Relaxed surfaces of AsGe6Ga (I-42m)

Miller indices refer to the conventional cell with roughly a = 5.7 Å, c = 11.4 Å. A slab's termination, or an adsorbate's site, needn't be the most stable one. Unless it was free, the lattice is the bulk crystal's, which may come from another functional.

A (001) slab (6 As, 6 Ga and 36 Ge atoms), relaxed in r2SCAN with the first 24 atoms held:
48
Lattice="8.0462 0 0 0 8.0462 0 0 0 29.5778" pbc="T T F"
Ge 2.037 0 11.23
Ge 6.009 0 11.23
Ge 1.986 4.023 11.23
Ge 6.06 4.023 11.23
As 0 0 12.659
Ga 4.023 0 12.659
Ga 0 4.023 12.659
As 4.023 4.023 12.659
Ge 0 2.037 14.087
Ge 4.023 1.986 14.087
Ge 0 6.009 14.087
Ge 4.023 6.06 14.087
Ge 2.012 2.012 15.503
Ge 6.035 2.012 15.503
Ge 2.012 6.035 15.503
Ge 6.035 6.035 15.503
Ge 1.986 0 16.919
Ge 6.06 0 16.919
Ge 2.037 4.023 16.919
Ge 6.009 4.023 16.919
Ga 0 0 18.347
As 4.023 0 18.347
As 0 4.023 18.347
Ga 4.023 4.023 18.347
As 3.446 0 6.855
As 0.576 4.023 6.855
Ga 1.012 0 7.47
Ga 3.009 4.023 7.472
Ge 3.934 1.906 8.343
Ge 0.087 2.116 8.342
Ge 0.087 5.93 8.342
Ge 3.934 6.14 8.343
Ge 6.034 2.011 9.723
Ge 6.034 6.035 9.723
Ge 2.01 2.011 9.888
Ge 2.01 6.035 9.888
Ge 0.035 1.925 19.795
Ge 4.054 2.097 19.795
Ge 4.054 5.949 19.795
Ge 0.035 6.121 19.795
Ge 6.041 1.904 21.259
Ge 2.019 2.118 21.263
Ge 2.019 5.928 21.263
Ge 6.041 6.142 21.259
Ge 2.96 0 22.101
Ge 6.983 4.023 22.094
Ge 5.504 0 22.879
Ge 1.477 4.023 22.88

A (101) slab (6 As, 6 Ga and 36 Ge atoms), relaxed in r2SCAN:
48
Lattice="5.6895 0 0 0 12.7207 0 0 0 29.2061" pbc="T T F"
Ge 1.863 3.222 7.354
Ge 3.496 9.944 7.54
Ga 0.762 5.504 7.734
Ge 2.409 7.538 8.108
Ge 0.513 1.356 8.499
Ge 1.549 11.735 8.713
Ge 4.252 5.988 8.841
As 5.416 10.121 9.434
As 3.021 3.867 9.478
Ge 4.346 1.809 10.088
Ge 1.302 8.281 10.184
Ge 2.801 12.692 10.723
Ge 5.619 6.39 10.862
Ge 1.436 4.466 11.381
Ge 4.223 10.819 11.463
Ga 0.029 2.551 12.028
Ga 2.778 8.937 12.031
Ge 1.388 0.631 12.641
Ge 4.171 7.011 12.734
Ge 5.677 11.449 13.333
Ge 2.776 5.097 13.355
Ge 4.237 3.206 13.904
Ge 1.42 9.544 13.965
As 2.818 1.262 14.564
As 5.662 7.64 14.642
Ge 4.265 12.078 15.241
Ge 1.392 5.696 15.302
Ge 5.62 3.805 15.851
Ge 2.832 10.174 15.873
Ge 1.327 1.891 16.472
Ge 4.233 8.271 16.565
Ga 2.874 6.351 17.179
Ga 5.622 12.686 17.175
Ge 1.379 10.804 17.743
Ge 4.281 4.436 17.825
Ge 2.774 2.512 18.344
Ge 5.646 8.931 18.483
Ge 4.147 0.621 19.022
Ge 1.502 7.093 19.118
As 0.177 5.035 19.728
As 2.571 11.502 19.772
Ge 1.407 2.915 20.365
Ge 4.394 9.888 20.493
Ge 3.358 7.546 20.707
Ge 5.253 1.364 21.098
Ga 3.607 3.398 21.472
Ge 0.651 11.679 21.666
Ge 4.708 5.681 21.853

A (001) slab (6 As, 6 Ga and 36 Ge atoms), relaxed in r2SCAN with the first 28 atoms held:
48
Lattice="5.6895 0 0 0 11.379 0 0 0 31.0062" pbc="T T F"
Ge 4.249 1.44 11.23
Ge 1.44 4.249 11.23
Ge 4.249 7.13 11.23
Ge 1.44 9.939 11.23
As 0 0 12.659
Ga 2.845 2.845 12.659
As 0 5.69 12.659
Ga 2.845 8.534 12.659
Ge 1.44 1.44 14.087
Ge 4.249 4.249 14.087
Ge 1.44 7.13 14.087
Ge 4.249 9.939 14.087
Ge 2.845 0 15.503
Ge 0 2.845 15.503
Ge 2.845 5.69 15.503
Ge 0 8.534 15.503
Ge 4.285 1.404 16.919
Ge 1.404 4.285 16.919
Ge 4.285 7.094 16.919
Ge 1.404 9.975 16.919
Ga 0 0 18.347
As 2.845 2.845 18.347
Ga 0 5.69 18.347
As 2.845 8.534 18.347
Ge 1.404 1.404 19.776
Ge 4.285 4.285 19.776
Ge 1.404 7.094 19.776
Ge 4.285 9.975 19.776
As 3.123 2.267 6.993
Ga 4.691 0.303 7.56
Ge 1.831 7.64 8.07
Ge 1.303 1.246 8.395
Ge 3.84 9.498 8.471
Ge 3.867 3.849 8.652
Ge 2.734 5.844 9.704
Ge 0.082 8.511 9.748
Ge 0.06 2.84 9.811
Ge 2.823 11.334 9.853
Ge 0.021 8.488 21.154
Ge 2.783 11.373 21.196
Ge 0.112 2.998 21.302
Ge 2.764 5.666 21.259
Ge 4.667 1.003 22.353
Ge 4.696 6.653 22.535
Ge 1.54 9.78 22.613
Ge 1.014 4.794 22.936
Ga 3.841 8.837 23.447
As 5.41 10.803 24.014

A (112) slab (4 As, 4 Ga and 24 Ge atoms), relaxed in r2SCAN with the first 16 atoms held:
32
Lattice="6.9676 0 0 0 8.0462 0 0 0 24.6323" pbc="T T F"
As 2.322 0 10.255
Ge 5.805 2.012 10.255
Ga 2.322 4.023 10.255
Ge 5.805 6.035 10.255
Ge 6.947 0 11.093
Ge 3.488 2.037 11.079
Ge 0.009 4.023 11.052
Ge 3.488 6.009 11.079
Ga 6.966 0 13.539
Ge 3.482 2.012 13.539
As 6.966 4.023 13.539
Ge 3.482 6.035 13.539
Ge 4.653 0 14.336
Ge 1.165 1.986 14.364
Ge 4.624 4.023 14.378
Ge 1.165 6.06 14.364
As 4.723 4.023 6.733
Ge 1.233 2.067 6.939
Ge 1.233 5.979 6.939
Ga 4.702 0 7.444
Ge 2.267 0 7.721
Ge 2.473 4.023 7.725
Ge 5.884 2.115 7.764
Ge 5.884 5.932 7.764
As 4.509 0 16.818
Ge 1.037 1.866 16.878
Ga 4.549 4.023 16.877
Ge 1.037 6.18 16.878
Ge 2.129 4.023 17.119
Ge 5.687 1.99 17.655
Ge 5.687 6.056 17.655
Ge 2.296 0 18.026

A (114) slab (5 As, 5 Ga and 30 Ge atoms), relaxed in r2SCAN with the first 16 atoms held:
40
Lattice="8.0462 0 0 4.0231 9.8541 0 0 0 24.4009" pbc="T T F"
Ge 4.023 4.122 10.434
Ge 8.046 4.08 10.463
Ga 4.023 6.568 10.454
As 8.046 6.568 10.454
Ge 6.009 7.393 11.62
Ge 10.083 7.393 11.62
Ge 6.035 9.853 11.615
Ge 10.058 9.853 11.615
Ge 4.023 0.795 12.786
Ge 8.046 0.837 12.757
As 4.023 3.283 12.776
Ga 8.046 3.283 12.776
Ge 1.986 4.108 13.943
Ge 6.06 4.108 13.943
Ge 6.035 6.568 13.938
Ge 10.058 6.568 13.938
Ge 2.699 3.933 6.86
Ge 5.347 3.943 6.867
Ge 5.866 6.193 7.519
Ge 10.229 6.189 7.5
As 8.04 0.219 7.885
Ge 8.053 7.263 8.044
Ge 4.019 7.637 8.161
Ga 8.041 9.691 8.543
Ge 2.028 3.353 9.231
Ge 6.016 3.352 9.237
Ge 1.924 0.864 9.273
Ge 6.122 0.864 9.272
As 8.042 0.041 15.108
Ge 4.055 7.397 15.147
Ge 8.01 7.355 15.106
Ga 8.308 9.832 15.219
Ge 2.142 1.04 15.806
Ge 5.843 3.055 16.255
Ge 2.147 3.469 16.346
Ge 6.176 0.629 16.711
Ge 7.881 4.283 16.786
Ga 4.977 6.016 17.032
As 7.46 6.539 17.41
Ge 4.113 3.875 17.913

A (100) slab (8 As, 8 Ga and 48 Ge atoms), relaxed in r2SCAN:
64
Lattice="5.6895 0 0 0 22.7549 0 0 0 25.319" pbc="T T F"
Ge 3.081 14.671 6.826
As 5.033 11.013 7.021
Ga 4.728 16.416 7.577
Ge 3.381 9.282 7.722
Ge 4.493 7.093 8.147
Ge 1.885 3.922 8.155
Ge 4.086 12.934 8.388
Ge 1.348 15.663 8.385
Ge 1.181 10.159 8.454
Ge 3.857 18.655 8.512
Ge 2.024 20.523 8.692
Ge 3.629 2.108 8.766
As 2.93 5.744 9.646
Ga 2.901 22.66 9.616
Ge 0.063 2.937 9.677
Ge 0.049 8.464 9.809
Ga 2.722 11.533 9.85
Ge 5.685 14.142 9.836
Ge 5.682 19.739 9.858
As 2.69 17.018 10.011
Ge 1.412 1.367 11.049
Ge 4.231 9.977 11.111
Ge 4.327 4.352 11.155
Ge 1.509 7.084 11.19
Ge 4.333 21.344 11.194
Ge 4.232 15.536 11.298
Ge 1.387 12.843 11.399
Ge 1.349 18.472 11.476
Ge 2.864 2.836 12.464
Ga 0.155 5.633 12.582
Ge 2.838 8.589 12.613
As 0.092 22.736 12.639
As 5.598 11.359 12.68
Ga 5.535 17.011 12.737
Ge 2.851 19.967 12.706
Ge 2.825 14.214 12.855
Ge 4.341 7.095 13.843
Ge 4.302 1.466 13.92
Ge 1.457 4.158 14.021
Ge 1.357 9.967 14.125
Ge 4.18 18.461 14.129
Ge 1.362 15.73 14.164
Ge 1.459 21.355 14.208
Ge 4.278 12.745 14.27
As 2.999 5.641 15.308
Ga 2.967 0.156 15.469
Ge 0.004 2.764 15.483
Ge 0.007 8.361 15.461
Ge 5.64 19.841 15.51
Ge 5.627 14.314 15.642
Ga 2.788 11.283 15.703
As 2.759 17.122 15.673
Ge 3.666 9.146 16.627
Ge 2.06 13.486 16.553
Ge 1.833 7.277 16.807
Ge 1.603 1.556 16.931
Ge 4.341 4.286 16.934
Ge 4.509 21.536 16.865
Ge 3.804 15.299 17.164
Ge 1.197 18.47 17.172
Ge 2.308 20.66 17.597
Ga 0.962 5.038 17.742
As 0.656 22.39 18.298
Ge 2.609 3.293 18.493
